Relaxed point defects in Ga4SnC4 (P63mc)

Each is one defect in a periodic cell, named by the atoms that it adds and removes. Nearby atoms may have rearranged, and its site needn't be the most stable one. Unless it was free, the lattice is the bulk crystal's, which may come from another functional.

One interstitial Sn atom (C56Ga56Sn15, charge +1, atomic moments summing to 0.7 μB), loosely relaxed in r2SCAN:
127
Lattice="1.7089 8.8795 0 8.5443 2.9598 0 3.4177 0 -23.3886" pbc="T T T"
Ga 3.452 0.016 -23.376
Ga 5.161 2.98 -23.361
Ga 8.576 2.979 -23.363
Ga 6.868 5.941 -23.361
Ga 10.289 5.938 -23.368
Ga 8.579 8.9 -23.376
Ga 11.991 8.898 -23.36
Ga 6.885 2.008 -21.318
Ga 5.173 4.977 -21.332
Ga 8.6 4.977 -21.339
Ga 12.015 4.966 -21.331
Ga 6.894 7.95 -21.333
Ga 10.295 7.934 -21.324
Ga 12.019 10.897 -21.336
C 5.171 3.006 -21.001
C 8.592 3.009 -21.009
C 6.884 5.974 -21.035
C 10.304 5.963 -20.995
C 5.176 8.922 -20.984
C 8.594 8.928 -20.954
C 12 8.928 -21.017
Sn 5.159 3.033 -18.803
Sn 8.614 3.027 -18.822
Sn 6.889 6.023 -18.85
Sn 10.329 5.973 -18.798
Sn 5.203 8.929 -18.778
Sn 11.996 8.96 -18.823
Sn 8.614 8.933 -18.736
C 5.189 5.046 -18.106
C 8.584 5.006 -18.062
C 3.483 2.014 -17.986
C 6.897 2.062 -18.035
C 10.343 7.932 -17.987
C 6.911 7.951 -17.954
C 12.02 10.917 -18.008
Ga 6.931 2.532 -16.18
Ga 5.063 5.084 -16.176
Ga 8.516 5.308 -16.17
Ga 12.046 11.073 -16.069
Ga 3.496 1.994 -16.015
Ga 10.329 7.867 -16.031
Ga 6.947 8.056 -15.983
C 5.175 3.292 -15.297
C 8.613 2.798 -15.06
C 10.264 5.825 -15.082
C 5.215 8.78 -15.113
C 3.512 5.816 -14.962
C 6.928 5.93 -14.953
C 8.743 8.56 -14.982
Ga 10.505 9.813 -14.079
Ga 3.492 3.889 -13.99
Ga 6.62 4.154 -13.956
Ga 9.637 4.153 -14.03
Ga 5.155 6.902 -14.038
Ga 8.507 6.916 -13.883
Sn 7.857 10.206 -13.773
Ga 3.544 1.056 -13.399
C 10.276 3.902 -12.114
C 3.395 3.883 -11.953
C 6.809 3.894 -11.962
C 5.104 6.798 -12.017
C 10.227 9.791 -12.021
C 8.523 6.813 -11.891
C 6.731 9.743 -11.752
Ga 8.526 2.875 -11.673
Ga 3.405 5.84 -11.693
Ga 6.81 5.86 -11.583
Ga 10.251 5.867 -11.603
Ga 5.095 2.923 -11.494
Ga 8.568 8.751 -11.475
Ga 5.057 8.63 -11.33
Ga 1.66 0.949 -9.455
Ga 3.385 3.906 -9.536
Ga 6.819 3.897 -9.523
Ga 8.518 6.831 -9.527
Ga 6.801 9.809 -9.526
Ga 10.252 9.816 -9.532
Ga 5.093 6.779 -9.423
C 5.105 2.91 -9.208
C 8.524 2.904 -9.243
C 3.386 5.853 -9.175
C 6.822 5.855 -9.176
C 10.24 5.861 -9.21
C 5.081 8.793 -9.199
C 8.536 8.821 -9.22
Sn 1.713 2.939 -6.983
Sn 5.125 2.94 -6.997
Sn 8.537 2.925 -6.992
Sn 3.408 5.884 -6.961
Sn 6.841 5.89 -6.963
Sn 5.112 8.84 -6.959
Sn 8.549 8.853 -7
C 6.83 9.842 -6.25
C 1.694 0.966 -6.229
C 3.418 3.916 -6.209
C 6.833 3.916 -6.22
C 5.122 6.874 -6.209
C 8.547 6.89 -6.223
C 10.243 9.845 -6.216
Ga 1.709 0.98 -4.266
Ga 3.427 3.936 -4.254
Ga 6.846 3.932 -4.261
Ga 5.136 6.897 -4.252
Ga 8.558 6.9 -4.264
Ga 6.838 9.858 -4.282
Ga 10.254 9.867 -4.258
C 5.145 2.948 -3.294
C 1.722 2.951 -3.291
C 8.562 2.955 -3.289
C 3.433 5.916 -3.288
C 6.858 5.913 -3.294
C 5.143 8.88 -3.297
C 8.554 8.878 -3.295
Ga 3.448 1.971 -2.265
Ga 1.739 4.939 -2.263
Ga 5.16 4.934 -2.263
Ga 8.575 4.934 -2.261
Ga 3.449 7.895 -2.266
Ga 6.871 7.898 -2.267
Ga 8.564 10.851 -2.262
C 3.455 1.987 -0.302
C 1.744 4.949 -0.305
C 5.165 4.948 -0.305
C 8.582 4.946 -0.299
C 3.457 7.911 -0.305
C 6.87 7.906 -0.305
C 8.581 10.868 -0.303

C in place of one Ga atom (C57Ga55Sn14, charge +1), loosely relaxed in r2SCAN:
126
Lattice="1.7089 8.8795 0 8.5443 2.9598 0 3.4177 0 -23.3886" pbc="T T T"
Ga 8.564 2.968 -23.354
Ga 6.858 5.925 -23.358
Ga 8.561 8.878 -23.358
Ga 11.977 8.888 -23.36
Ga 6.879 1.974 -21.315
Ga 8.591 4.949 -21.275
Ga 11.992 4.939 -21.313
Ga 5.158 4.959 -21.317
Ga 6.858 7.914 -21.28
Ga 10.294 7.898 -21.278
Ga 12.004 10.881 -21.274
C 5.156 2.977 -20.966
C 8.573 8.887 -20.951
C 8.571 2.977 -20.945
C 6.867 5.938 -20.949
C 10.302 5.929 -20.873
C 5.157 8.914 -20.852
C 11.992 8.905 -20.944
Sn 5.24 3.033 -18.815
Sn 8.555 8.876 -18.75
Sn 8.571 2.968 -18.741
Sn 6.868 5.937 -18.749
Sn 10.275 5.956 -18.685
Sn 5.16 8.871 -18.659
Sn 11.988 8.915 -18.74
C 6.854 1.967 -17.976
C 5.152 4.956 -17.957
C 8.582 4.934 -17.945
C 6.863 7.888 -17.907
C 10.289 7.926 -17.941
C 11.975 10.889 -17.899
C 3.538 2.048 -17.692
C 4.021 2.327 -16.495
Ga 6.864 1.913 -16.022
Ga 5.083 5.014 -15.997
Ga 8.564 4.952 -15.992
Ga 10.183 7.862 -15.984
Ga 6.768 7.829 -15.944
Ga 11.971 10.837 -15.934
C 4.69 2.706 -15.401
C 8.416 2.924 -15.019
C 6.737 5.806 -14.989
C 3.356 5.879 -14.996
C 8.467 8.868 -15.001
C 10.002 6.003 -14.89
C 5.066 8.61 -14.848
Ga 3.223 3.864 -14.091
Ga 10.453 4.059 -14.064
Ga 6.663 9.76 -14.083
Ga 10.212 9.854 -13.958
Ga 7.159 4.107 -13.885
Ga 5.036 6.835 -13.863
Ga 8.512 6.939 -13.879
C 3.388 3.914 -12.102
C 10.237 3.947 -12.066
C 6.79 9.867 -12.09
C 6.827 3.935 -11.983
C 10.227 9.848 -11.984
C 5.081 6.871 -11.892
C 8.493 6.919 -11.912
Ga 5.099 2.946 -11.76
Ga 8.568 2.936 -11.671
Ga 3.379 5.862 -11.68
Ga 10.227 5.906 -11.671
Ga 5.099 8.866 -11.681
Ga 8.495 8.905 -11.682
Ga 6.799 5.912 -11.588
Ga 1.692 0.983 -9.572
Ga 3.399 3.929 -9.56
Ga 6.814 3.929 -9.58
Ga 5.085 6.888 -9.611
Ga 8.513 6.913 -9.61
Ga 10.227 9.849 -9.595
Ga 6.802 9.864 -9.571
C 5.11 2.947 -9.259
C 8.534 2.944 -9.263
C 10.233 5.912 -9.261
C 5.107 8.865 -9.252
C 3.389 5.895 -9.241
C 6.814 5.904 -9.238
C 8.517 8.879 -9.247
Sn 1.702 2.961 -7.041
Sn 5.122 2.96 -7.034
Sn 8.543 2.96 -7.043
Sn 3.409 5.914 -7.036
Sn 6.831 5.919 -7.044
Sn 5.123 8.879 -7.04
Sn 8.537 8.885 -7.04
C 1.703 0.991 -6.253
C 6.831 3.949 -6.253
C 5.118 6.908 -6.254
C 8.536 6.913 -6.255
C 10.246 9.871 -6.25
C 3.408 3.946 -6.245
C 6.826 9.87 -6.247
Ga 1.71 0.993 -4.301
Ga 3.416 3.95 -4.295
Ga 6.835 3.949 -4.302
Ga 5.128 6.912 -4.302
Ga 8.546 6.911 -4.303
Ga 6.836 9.868 -4.298
Ga 10.253 9.877 -4.299
C 1.714 2.961 -3.272
C 5.134 2.964 -3.273
C 8.554 2.964 -3.276
C 3.427 5.924 -3.274
C 6.845 5.921 -3.277
C 5.136 8.881 -3.274
C 8.55 8.885 -3.275
Ga 3.442 1.97 -2.271
Ga 1.725 4.945 -2.273
Ga 5.14 4.933 -2.273
Ga 8.565 4.935 -2.282
Ga 3.445 7.893 -2.274
Ga 6.856 7.893 -2.273
Ga 8.554 10.856 -2.273
C 3.443 1.972 -0.282
C 1.732 4.937 -0.284
C 5.153 4.937 -0.279
C 8.568 4.933 -0.279
C 3.438 7.895 -0.279
C 6.859 7.892 -0.279
C 8.567 10.856 -0.279
Ga 1.731 2.967 -0.006
Ga 6.854 5.925 -0.025
Ga 1.726 8.881 -0.039

Ga in place of one C atom (C55Ga57Sn14, charge -1), loosely relaxed in r2SCAN:
126
Lattice="1.7089 8.8795 0 8.5443 2.9598 0 3.4177 0 -23.3886" pbc="T T T"
Ga 3.415 0.002 -23.343
Ga 5.116 2.953 -23.346
Ga 10.255 5.91 -23.347
Ga 6.861 1.974 -21.329
Ga 8.534 4.916 -21.338
Ga 5.127 4.957 -21.336
Ga 6.863 7.886 -21.334
Ga 10.247 7.91 -21.327
Ga 11.958 10.832 -21.328
Ga 11.969 4.932 -21.193
C 5.149 2.981 -21.051
C 10.227 5.933 -21.055
C 5.129 8.853 -21.05
C 8.556 2.959 -20.966
C 6.837 5.923 -20.978
C 8.54 8.895 -20.966
C 11.952 8.872 -20.963
Sn 5.276 3.057 -18.827
Sn 6.837 5.912 -18.76
Sn 10.092 5.996 -18.833
Sn 5.13 8.688 -18.828
Sn 8.634 2.955 -18.738
Sn 11.913 8.79 -18.736
Sn 8.498 8.943 -18.738
C 6.927 2.022 -17.964
C 8.486 4.902 -17.958
C 5.142 4.992 -17.954
C 6.886 7.841 -17.956
C 10.157 7.923 -17.959
C 11.97 10.734 -17.959
Ga 3.42 1.963 -17.84
Ga 6.833 2.015 -16.012
Ga 5.149 4.925 -16
Ga 8.55 4.944 -16.005
Ga 6.825 7.874 -16.002
Ga 10.218 7.852 -16.008
Ga 12.023 10.834 -16.008
Ga 3.413 1.973 -15.6
C 8.565 2.965 -14.972
C 3.421 5.901 -14.979
C 8.539 8.895 -14.978
C 5.225 3.006 -14.871
C 6.838 5.924 -14.945
C 10.156 5.968 -14.869
C 5.126 8.773 -14.874
Ga 10.251 9.869 -13.996
Ga 10.153 3.894 -13.929
Ga 6.836 3.962 -13.916
Ga 3.408 4.057 -13.935
Ga 5.139 6.904 -13.912
Ga 8.524 6.904 -13.913
Ga 6.93 9.821 -13.936
C 3.415 3.962 -11.962
C 10.248 3.951 -11.957
C 6.841 9.874 -11.963
C 10.253 9.876 -11.998
C 6.846 3.961 -11.929
C 5.123 6.903 -11.926
C 8.533 6.925 -11.926
Ga 5.132 2.969 -11.68
Ga 10.254 5.927 -11.679
Ga 5.133 8.883 -11.678
Ga 8.545 2.952 -11.623
Ga 3.411 5.934 -11.622
Ga 6.839 5.926 -11.618
Ga 8.561 8.892 -11.624
Ga 1.708 0.991 -9.595
Ga 3.413 3.944 -9.594
Ga 6.829 3.95 -9.594
Ga 5.123 6.91 -9.595
Ga 8.539 6.907 -9.595
Ga 6.828 9.87 -9.593
Ga 10.248 9.868 -9.558
C 5.127 2.958 -9.245
C 8.547 2.959 -9.239
C 3.418 5.916 -9.241
C 6.836 5.919 -9.226
C 10.254 5.918 -9.244
C 5.128 8.879 -9.245
C 8.544 8.88 -9.238
Sn 1.711 2.966 -7.046
Sn 5.13 2.964 -7.045
Sn 8.548 2.968 -7.039
Sn 3.42 5.924 -7.042
Sn 6.839 5.925 -7.039
Sn 5.129 8.887 -7.046
Sn 8.546 8.884 -7.038
C 1.709 0.997 -6.26
C 3.418 3.954 -6.264
C 6.834 3.954 -6.26
C 5.124 6.917 -6.263
C 8.545 6.913 -6.258
C 6.834 9.874 -6.26
C 10.253 9.875 -6.263
Ga 1.706 0.995 -4.309
Ga 6.828 3.95 -4.31
Ga 3.416 3.954 -4.313
Ga 5.117 6.915 -4.313
Ga 8.542 6.907 -4.308
Ga 6.831 9.869 -4.308
Ga 10.25 9.87 -4.312
C 1.714 2.964 -3.32
C 5.127 2.961 -3.321
C 8.544 2.958 -3.321
C 3.416 5.922 -3.319
C 6.831 5.922 -3.322
C 5.123 8.882 -3.32
C 8.544 8.88 -3.32
Ga 3.42 1.975 -2.299
Ga 1.713 4.927 -2.299
Ga 5.137 4.933 -2.3
Ga 8.553 4.928 -2.286
Ga 3.416 7.896 -2.298
Ga 6.837 7.883 -2.301
Ga 8.557 10.85 -2.299
C 3.419 1.968 -0.331
C 1.708 4.927 -0.331
C 5.127 4.922 -0.333
C 8.546 4.924 -0.33
C 3.421 7.885 -0.33
C 6.833 7.884 -0.333
C 8.548 10.842 -0.331
Ga 5.127 2.951 -0.021
Ga 3.414 5.914 -0.021
Ga 5.123 8.88 -0.021
Ga 8.535 8.871 -0.022

Sn in place of one Ga atom (C56Ga55Sn15, charge -1), loosely relaxed in r2SCAN:
126
Lattice="1.7089 8.8795 0 8.5443 2.9598 0 3.4177 0 -23.3886" pbc="T T T"
Ga 8.566 2.961 -23.382
Ga 6.858 5.919 -23.385
Ga 10.279 5.917 -23.353
Ga 5.146 8.88 -23.353
Ga 8.566 8.882 -23.381
Ga 5.149 2.961 -23.348
Ga 6.89 1.977 -21.306
Ga 8.573 4.931 -21.303
Ga 12.004 4.938 -21.268
Ga 5.164 4.956 -21.311
Ga 6.887 7.889 -21.313
Ga 10.29 7.91 -21.306
Ga 11.988 10.849 -21.308
C 5.175 2.98 -21.023
C 10.276 5.934 -20.997
C 5.159 8.872 -21.009
C 8.575 8.892 -20.956
C 8.582 2.97 -20.941
C 6.87 5.927 -20.945
C 11.992 8.887 -20.943
Sn 5.212 2.992 -18.815
Sn 10.265 5.944 -18.792
Sn 5.17 8.829 -18.808
Sn 8.602 2.965 -18.707
Sn 6.878 5.91 -18.719
Sn 8.574 8.888 -18.734
Sn 11.991 8.877 -18.717
C 3.498 1.97 -18.219
C 6.877 1.984 -17.963
C 5.162 4.924 -17.943
C 8.606 4.938 -17.928
C 6.878 7.885 -17.95
C 10.281 7.894 -17.938
C 12.023 10.851 -17.925
Sn 3.284 1.867 -16.078
Ga 6.79 1.981 -15.993
Ga 5.109 4.91 -15.965
Ga 6.842 7.819 -15.975
Ga 10.197 7.926 -15.959
Ga 8.566 4.969 -15.944
Ga 12.024 10.802 -15.94
C 5.111 2.957 -14.971
C 8.576 2.961 -14.993
C 3.396 5.897 -14.978
C 6.819 5.859 -14.971
C 8.511 8.964 -14.99
C 5.233 8.596 -14.877
C 10.014 6.16 -14.829
Ga 6.871 3.946 -13.976
Ga 3.326 3.979 -13.969
Ga 10.217 3.958 -14.019
Ga 6.82 9.827 -13.973
Ga 10.244 9.883 -13.984
Ga 5.157 6.799 -13.902
Ga 8.448 7.009 -13.88
C 3.374 3.95 -11.971
C 6.808 3.945 -11.979
C 10.225 3.955 -12.023
C 6.797 9.872 -11.977
C 10.22 9.873 -11.985
C 5.084 6.886 -11.912
C 8.48 6.932 -11.891
Ga 5.094 2.964 -11.707
Ga 8.527 2.959 -11.677
Ga 3.375 5.915 -11.656
Ga 10.208 5.927 -11.703
Ga 5.097 8.87 -11.706
Ga 6.803 5.905 -11.622
Ga 8.516 8.908 -11.633
Ga 1.684 0.991 -9.596
Ga 3.381 3.939 -9.612
Ga 6.8 3.938 -9.592
Ga 5.089 6.898 -9.612
Ga 8.502 6.911 -9.611
Ga 6.796 9.867 -9.602
Ga 10.225 9.864 -9.579
C 8.524 2.956 -9.251
C 5.097 2.953 -9.24
C 3.388 5.908 -9.232
C 6.806 5.909 -9.223
C 10.222 5.916 -9.244
C 5.099 8.872 -9.244
C 8.516 8.883 -9.23
Sn 1.698 2.966 -7.05
Sn 5.115 2.963 -7.045
Sn 8.538 2.967 -7.046
Sn 3.407 5.92 -7.043
Sn 6.825 5.922 -7.041
Sn 5.117 8.883 -7.048
Sn 8.534 8.888 -7.039
C 1.699 0.996 -6.253
C 3.405 3.952 -6.251
C 6.824 3.951 -6.252
C 5.113 6.914 -6.253
C 8.533 6.915 -6.253
C 10.243 9.876 -6.252
C 6.821 9.873 -6.249
Ga 1.707 0.995 -4.305
Ga 3.418 3.954 -4.305
Ga 6.831 3.95 -4.305
Ga 5.123 6.917 -4.307
Ga 8.544 6.909 -4.305
Ga 6.833 9.87 -4.302
Ga 10.252 9.875 -4.305
C 1.717 2.964 -3.292
C 5.136 2.965 -3.296
C 8.552 2.961 -3.293
C 3.425 5.925 -3.294
C 6.841 5.923 -3.295
C 5.132 8.883 -3.293
C 8.55 8.882 -3.294
Ga 3.435 1.976 -2.283
Ga 1.726 4.935 -2.285
Ga 5.148 4.936 -2.283
Ga 8.564 4.931 -2.276
Ga 3.436 7.896 -2.281
Ga 6.853 7.888 -2.283
Ga 8.563 10.855 -2.283
C 3.446 1.971 -0.309
C 1.735 4.933 -0.309
C 5.153 4.93 -0.306
C 8.572 4.929 -0.306
C 3.445 7.889 -0.304
C 6.86 7.889 -0.305
C 8.568 10.848 -0.307
Ga 8.564 8.878 0.002

Ga in place of one Sn atom (C128Ga129Sn31, charge -1), relaxed in r2SCAN:
288
Lattice="13.6709 0 0 6.8355 11.8394 0 0 0 23.3886" pbc="T T T"
Ga 6.839 -0.001 0.035
Ga 5.127 2.96 0.034
Ga 8.551 2.96 0.034
Ga 3.419 5.922 0.035
Ga 6.839 5.925 0.034
Ga 10.259 5.923 0.036
Ga 13.674 5.92 0.036
Ga 11.964 8.882 0.036
Ga 15.384 8.882 0.036
Ga 0.003 0.001 0.094
Ga 11.974 2.956 0.057
Ga 15.374 2.956 0.057
Ga 8.548 8.892 0.058
Ga 18.801 8.891 0.057
Ga 10.247 11.836 0.057
Ga 17.101 11.836 0.057
Ga 3.417 1.971 2.123
Ga 6.836 1.972 2.114
Ga 10.254 1.972 2.123
Ga 5.127 4.932 2.114
Ga 8.545 4.932 2.114
Ga 11.962 4.929 2.121
Ga 15.38 4.929 2.121
Ga 6.836 7.892 2.123
Ga 10.251 7.893 2.121
Ga 13.671 7.892 2.115
Ga 17.091 7.892 2.12
Ga 11.96 10.853 2.12
Ga 15.382 10.853 2.12
Ga 13.671 1.945 2.182
Ga 8.522 10.863 2.182
Ga 18.818 10.863 2.181
C 1.708 2.957 2.452
C 5.127 2.958 2.451
C 8.543 2.958 2.451
C 11.962 2.958 2.453
C 3.417 5.917 2.453
C 6.835 5.916 2.451
C 10.253 5.918 2.453
C 13.67 5.918 2.452
C 5.125 8.876 2.452
C 8.544 8.877 2.453
C 11.962 8.877 2.452
C 15.379 8.877 2.452
C 6.834 11.836 2.512
C 10.252 11.836 2.453
C 13.67 11.837 2.453
C 17.087 11.837 2.452
Ga 0.001 -0.001 4.675
Sn 3.384 0.002 4.67
Sn 6.837 0.003 4.664
Sn 10.292 0.002 4.669
Sn 1.693 2.928 4.669
Sn 11.985 2.93 4.67
Sn 5.128 2.959 4.661
Sn 8.55 2.961 4.661
Sn 3.421 5.92 4.664
Sn 6.838 5.924 4.661
Sn 10.255 5.921 4.664
Sn 13.674 5.915 4.663
Sn 5.146 8.913 4.669
Sn 8.527 8.913 4.67
Sn 11.961 8.882 4.663
Sn 15.387 8.884 4.663
C 13.675 1.878 5.4
C 3.425 1.977 5.448
C 6.84 1.977 5.447
C 10.254 1.977 5.448
C 5.132 4.933 5.447
C 8.546 4.934 5.447
C 11.966 4.921 5.44
C 15.383 4.919 5.44
C 6.837 7.891 5.448
C 10.244 7.902 5.44
C 13.675 7.894 5.44
C 17.103 7.901 5.441
C 8.465 10.903 5.399
C 11.953 10.86 5.44
C 15.394 10.861 5.441
C 18.88 10.901 5.4
Ga 13.671 1.942 7.349
Ga 8.516 10.867 7.348
Ga 18.822 10.865 7.349
Ga 3.416 1.971 7.399
Ga 6.836 1.973 7.401
Ga 10.255 1.971 7.399
Ga 5.127 4.931 7.401
Ga 8.544 4.932 7.4
Ga 11.964 4.927 7.394
Ga 15.378 4.927 7.395
Ga 6.835 7.894 7.399
Ga 10.25 7.896 7.394
Ga 13.671 7.892 7.394
Ga 17.091 7.895 7.395
Ga 11.956 10.852 7.394
Ga 15.384 10.852 7.395
C 0.001 -0.001 8.422
C 3.416 0.001 8.403
C 6.836 0 8.407
C 10.256 0.001 8.404
C 1.708 2.958 8.403
C 5.13 2.961 8.412
C 8.543 2.962 8.411
C 11.964 2.958 8.403
C 3.418 5.92 8.407
C 6.837 5.918 8.411
C 10.255 5.92 8.407
C 13.672 5.921 8.405
C 5.129 8.882 8.404
C 8.544 8.882 8.403
C 11.964 8.879 8.405
C 15.38 8.88 8.405
Ga 1.704 0.984 9.415
Ga 5.124 0.986 9.42
Ga 8.549 0.987 9.42
Ga 11.97 0.985 9.415
Ga 3.416 3.946 9.42
Ga 6.837 3.948 9.425
Ga 10.258 3.947 9.42
Ga 13.672 3.932 9.41
Ga 5.128 6.911 9.42
Ga 8.546 6.912 9.42
Ga 11.963 6.909 9.418
Ga 15.381 6.909 9.418
Ga 6.837 9.876 9.415
Ga 10.24 9.877 9.41
Ga 13.672 9.868 9.418
Ga 17.105 9.877 9.41
C 1.706 0.984 11.402
C 5.124 0.984 11.404
C 8.542 0.984 11.404
C 11.959 0.984 11.401
C 3.415 3.944 11.403
C 6.833 3.944 11.408
C 10.251 3.944 11.404
C 13.668 3.943 11.398
C 5.124 6.904 11.403
C 8.542 6.904 11.403
C 11.959 6.904 11.402
C 15.377 6.904 11.402
C 6.833 9.863 11.402
C 10.25 9.864 11.397
C 13.668 9.864 11.402
C 17.087 9.864 11.397
Ga 1.707 2.957 11.717
Ga 5.124 2.958 11.72
Ga 8.543 2.958 11.72
Ga 11.961 2.957 11.717
Ga 3.416 5.918 11.718
Ga 6.834 5.918 11.72
Ga 10.252 5.918 11.718
Ga 13.669 5.916 11.713
Ga 5.125 8.878 11.717
Ga 8.542 8.878 11.717
Ga 11.959 8.879 11.713
Ga 15.38 8.879 11.713
Ga 6.834 11.838 11.718
Ga 10.251 11.838 11.717
Ga 13.669 11.837 11.718
Ga 17.088 11.838 11.717
Ga 1.71 0.988 13.799
Ga 5.128 0.988 13.802
Ga 8.546 0.988 13.802
Ga 11.964 0.988 13.799
Ga 3.418 3.948 13.802
Ga 6.837 3.948 13.802
Ga 10.255 3.948 13.802
Ga 13.672 3.948 13.799
Ga 5.127 6.908 13.802
Ga 8.546 6.908 13.802
Ga 11.964 6.908 13.799
Ga 15.38 6.908 13.799
Ga 6.837 9.868 13.799
Ga 10.254 9.868 13.799
Ga 13.672 9.867 13.799
Ga 17.09 9.868 13.799
C 0.002 0.002 14.141
C 3.419 0.002 14.141
C 6.837 0.002 14.141
C 10.255 0.002 14.141
C 1.71 2.962 14.141
C 5.128 2.962 14.141
C 8.546 2.962 14.141
C 11.964 2.962 14.141
C 3.419 5.922 14.141
C 6.837 5.922 14.141
C 10.255 5.922 14.141
C 13.673 5.922 14.14
C 5.128 8.882 14.141
C 8.546 8.882 14.141
C 11.964 8.882 14.14
C 15.382 8.882 14.14
Sn 5.125 2.958 16.353
Sn 8.542 2.958 16.353
Sn 11.961 2.959 16.353
Sn 15.377 2.959 16.353
Sn 6.833 5.917 16.353
Sn 10.252 5.918 16.354
Sn 13.669 5.917 16.353
Sn 17.085 5.918 16.354
Sn 8.544 8.877 16.353
Sn 11.96 8.878 16.353
Sn 15.378 8.878 16.353
Sn 18.794 8.877 16.353
Sn 6.833 11.837 16.353
Sn 10.252 11.836 16.353
Sn 13.669 11.836 16.354
Sn 17.086 11.836 16.353
C 1.707 0.985 17.138
C 5.124 0.985 17.139
C 8.541 0.985 17.139
C 11.959 0.985 17.138
C 3.415 3.945 17.139
C 6.833 3.945 17.14
C 10.25 3.945 17.139
C 13.668 3.945 17.142
C 5.124 6.904 17.139
C 8.542 6.904 17.139
C 11.96 6.905 17.141
C 15.376 6.905 17.141
C 6.833 9.863 17.138
C 10.251 9.864 17.142
C 13.668 9.863 17.142
C 17.086 9.864 17.142
Ga 1.709 0.987 19.095
Ga 5.125 0.988 19.097
Ga 8.548 0.988 19.097
Ga 11.965 0.987 19.095
Ga 3.418 3.945 19.097
Ga 6.837 3.947 19.097
Ga 10.255 3.945 19.097
Ga 13.672 3.944 19.1
Ga 5.129 6.909 19.097
Ga 8.544 6.909 19.097
Ga 11.962 6.907 19.1
Ga 15.382 6.907 19.1
Ga 6.837 9.868 19.095
Ga 10.251 9.869 19.1
Ga 13.672 9.868 19.1
Ga 17.093 9.869 19.1
C 0 -0.001 20.09
C 3.419 0.001 20.098
C 6.835 0 20.102
C 10.252 0.002 20.098
C 1.711 2.959 20.098
C 5.127 2.959 20.102
C 8.544 2.959 20.102
C 11.96 2.959 20.098
C 3.418 5.919 20.101
C 6.835 5.919 20.102
C 10.253 5.919 20.101
C 13.671 5.919 20.102
C 5.128 8.877 20.098
C 8.543 8.877 20.098
C 11.962 8.879 20.102
C 15.38 8.879 20.103
Ga 3.412 1.968 21.13
Ga 6.835 1.97 21.124
Ga 10.257 1.969 21.13
Ga 13.67 1.962 21.131
Ga 5.125 4.932 21.124
Ga 8.545 4.932 21.124
Ga 11.961 4.926 21.127
Ga 15.379 4.926 21.127
Ga 6.835 7.896 21.13
Ga 10.248 7.893 21.127
Ga 13.67 7.891 21.125
Ga 17.093 7.893 21.127
Ga 8.536 10.855 21.131
Ga 11.957 10.853 21.127
Ga 15.384 10.853 21.127
Ga 18.804 10.855 21.131
C 3.419 1.974 23.108
C 6.84 1.975 23.104
C 10.26 1.974 23.108
C 13.675 1.972 23.101
C 5.131 4.936 23.104
C 8.549 4.936 23.104
C 11.967 4.933 23.105
C 15.384 4.933 23.106
C 6.84 7.899 23.109
C 10.256 7.897 23.106
C 13.675 7.895 23.105
C 17.095 7.896 23.105
C 8.545 10.857 23.101
C 11.964 10.856 23.105
C 15.386 10.856 23.105
C 18.804 10.856 23.101
